Relaxed structures: Ti2CF2

Sheets with different numbers of (0001) layers were taken from layered Ti2CF2, stacked as in the bulk. Indices refer to the conventional cell of the ordered crystal (P-3m1). Each sheet stands free in vacuum, and its atoms and in-plane lattice relaxed.

A sheet of Ti2CF2 (P-3m1), 1 layer, relaxed in r2SCAN+D3(BJ) (our DFT code):
5
Lattice="3.0293 0 0 -1.5147 2.6235 0 0 0 17.7739" pbc="T T F"
F 0 1.749 6.513
Ti 1.515 0.874 7.749
C 0 0 8.887
Ti 0 1.749 10.025
F 1.515 0.874 11.261

A sheet of Ti2CF2 (P-3m1), 1 layer, relaxed in rVV10 (Quantum ESPRESSO):
5
Lattice="3.0673 0 0 -1.5337 2.6564 0 0 0 17.7739" pbc="T T F"
F 0 1.771 6.491
Ti 1.534 0.885 7.738
C 0 0 8.887
Ti 0 1.771 10.036
F 1.534 0.885 11.283

A sheet of Ti2CF2 (P-3m1), 2 layers, relaxed in r2SCAN+D3(BJ) (our DFT code):
10
Lattice="3.0316 0 0 -1.5158 2.6255 0 0 0 24.7724" pbc="T T F"
F 0 1.75 6.543
Ti 1.516 0.875 7.779
C 0 0 8.915
Ti 0 1.75 10.051
F 1.516 0.875 11.278
F 0 1.75 13.494
Ti 1.516 0.875 14.721
C 0 0 15.857
Ti 0 1.75 16.994
F 1.516 0.875 18.229

A sheet of Ti2CF2 (P-3m1), 2 layers, relaxed in rVV10 (Quantum ESPRESSO):
10
Lattice="3.0712 0 0 -1.5356 2.6597 0 0 0 24.7724" pbc="T T F"
F 0 1.773 6.493
Ti 1.536 0.887 7.739
C 0 0 8.887
Ti 0 1.773 10.035
F 1.536 0.887 11.274
F 0 1.773 13.498
Ti 1.536 0.887 14.737
C 0 0 15.886
Ti 0 1.773 17.034
F 1.536 0.887 18.279

A sheet of Ti2CF2 (P-3m1), 3 layers, relaxed in r2SCAN+D3(BJ) (our DFT code):
15
Lattice="3.0324 0 0 -1.5162 2.6261 0 0 0 31.7709" pbc="T T F"
F 0 1.751 6.574
Ti 1.516 0.875 7.809
C 0 0 8.945
Ti 0 1.751 10.081
F 1.516 0.875 11.307
F 0 1.751 13.524
Ti 1.516 0.875 14.75
C 0 0 15.885
Ti 0 1.751 17.021
F 1.516 0.875 18.247
F 0 1.751 20.463
Ti 1.516 0.875 21.69
C 0 0 22.826
Ti 0 1.751 23.962
F 1.516 0.875 25.197

A sheet of Ti2CF2 (P-3m1), 3 layers, relaxed in rVV10 (Quantum ESPRESSO):
15
Lattice="3.072 0 0 -1.536 2.6604 0 0 0 31.7709" pbc="T T F"
F 0 1.774 6.507
Ti 1.536 0.887 7.752
C 0 0 8.9
Ti 0 1.774 10.048
F 1.536 0.887 11.286
F 0 1.774 13.499
Ti 1.536 0.887 14.737
C 0 0 15.885
Ti 0 1.774 17.033
F 1.536 0.887 18.271
F 0 1.774 20.485
Ti 1.536 0.887 21.723
C 0 0 22.871
Ti 0 1.774 24.019
F 1.536 0.887 25.264
